Relaxed surfaces of Te6SbBi3 (Cm)

Miller indices refer to the conventional cell with roughly a = 21.2 Å, b = 4.4 Å, c = 7.6 Å, beta = 96.8°. A slab's termination, or an adsorbate's site, needn't be the most stable one. Unless it was free, the lattice is the bulk crystal's, which may come from another functional.

A (100) slab (3 Bi, 1 Sb and 6 Te atoms), relaxed in r2SCAN+D4 with the first 2 atoms held:
10
Lattice="4.3711 0 0 0 7.5782 0 0 0 21.9373" pbc="T T F"
Te 2.186 1.293 11.025
Te 0 5.043 11
Te 0 2.522 7.218
Te 2.186 6.339 7.239
Bi 2.186 3.806 8.903
Bi 0 0.007 8.994
Bi 2.186 6.333 12.986
Sb 0 2.507 13.054
Te 0 0.074 14.708
Te 2.186 3.732 14.687

A (010) slab (15 Bi, 5 Sb and 30 Te atoms), relaxed in r2SCAN+D4 with the first 10 atoms held:
50
Lattice="7.5782 0 0 -2.5185 21.0608 0 0 0 23.2021" pbc="T T F"
Sb 5.034 2.048 11.601
Te 2.587 3.703 11.601
Te 0.021 6.76 11.601
Bi 5.063 8.441 11.601
Te 2.552 10.551 11.601
Bi 0.015 12.51 11.601
Te 4.998 14.218 11.601
Te 2.521 17.286 11.601
Bi 0.004 19.056 11.601
Te 5.043 21.056 11.601
Te 2.582 17.381 7.139
Te 0.046 6.865 7.196
Te -2.487 21.011 7.239
Te 2.515 3.655 7.254
Te 2.559 10.58 7.279
Te 4.984 14.187 7.349
Bi 5.199 8.431 7.39
Bi -0.148 12.607 7.41
Bi 0.145 19.047 7.394
Sb 4.792 2.141 7.455
Bi 3.881 18.961 9.221
Te 3.836 0.014 9.271
Bi 1.134 1.869 9.298
Bi 1.354 8.561 9.271
Te 6.31 10.526 9.277
Sb 3.694 12.496 9.287
Te 3.838 6.771 9.409
Te 1.296 14.225 9.418
Te -1.142 17.302 9.416
Te 6.216 3.661 9.473
Te 6.216 3.661 13.729
Te 3.838 6.771 13.793
Te 1.296 14.225 13.785
Te -1.142 17.302 13.786
Te 3.836 0.014 13.931
Bi 1.134 1.869 13.904
Bi 1.354 8.561 13.931
Te 6.31 10.526 13.925
Sb 3.694 12.496 13.915
Bi 3.881 18.961 13.982
Sb 4.792 2.141 15.748
Bi 5.199 8.431 15.812
Bi -0.148 12.607 15.792
Bi 0.145 19.047 15.808
Te 2.515 3.655 15.948
Te 2.559 10.58 15.924
Te 4.984 14.187 15.853
Te 0.046 6.865 16.006
Te -2.487 21.011 15.964
Te 2.582 17.381 16.063

A (40-1) slab (9 Bi, 3 Sb and 18 Te atoms), relaxed in r2SCAN+D4 with the first 14 atoms held:
30
Lattice="4.3711 0 0 2.1855 17.4361 0 0 0 28.7812" pbc="T T F"
Bi 2.186 16.636 11.741
Te 2.186 7.098 11.807
Te 2.186 1.257 12.398
Bi 4.371 9.185 12.388
Te 2.186 11.413 13.19
Te 4.371 4.182 14.036
Bi 4.371 13.659 14.103
Sb 2.186 6.147 14.604
Te 2.186 15.699 14.671
Te 4.371 8.346 15.482
Bi 2.186 10.596 16.317
Te 2.186 1.058 16.384
Bi 4.371 3.145 16.965
Te 4.371 12.653 16.974
Te 2.186 13.1 7.282
Bi 4.371 15.263 8.087
Te 2.186 17.424 8.614
Te 4.371 10.084 9.416
Bi 2.186 2.441 9.666
Sb 2.186 12.039 9.909
Te 4.371 4.368 10.062
Te 4.371 14.326 10.859
Te 2.186 5.44 17.805
Te 2.186 15.511 18.542
Bi 4.371 7.766 18.808
Sb 4.371 17.345 19.01
Te 2.186 9.807 19.295
Te 4.371 2.322 20.018
Bi 2.186 4.48 20.584
Te 4.371 6.592 21.485

A (20-1) slab (6 Bi, 2 Sb and 12 Te atoms), relaxed in r2SCAN+D4 with the first 10 atoms held:
20
Lattice="4.3711 0 0 2.1855 12.2808 0 0 0 24.6608" pbc="T T F"
Te 2.186 6.474 10.503
Te 2.186 1.921 10.723
Bi 4.371 4.32 10.66
Sb 2.186 11.834 10.728
Te 4.371 9.798 10.933
Te 4.371 4.543 13.728
Te 4.371 0.013 13.951
Bi 2.186 2.438 13.961
Bi 4.371 9.928 14.037
Te 2.186 7.775 14.276
Te 4.369 8.568 7.259
Te 4.37 3.951 7.453
Bi 2.184 6.623 7.533
Bi 2.185 1.772 7.786
Te 2.186 11.759 7.895
Bi 4.371 0.168 16.901
Te 2.184 2.478 16.887
Sb 2.187 7.624 17.137
Te 4.371 10.263 17.193
Te 4.373 5.745 17.321
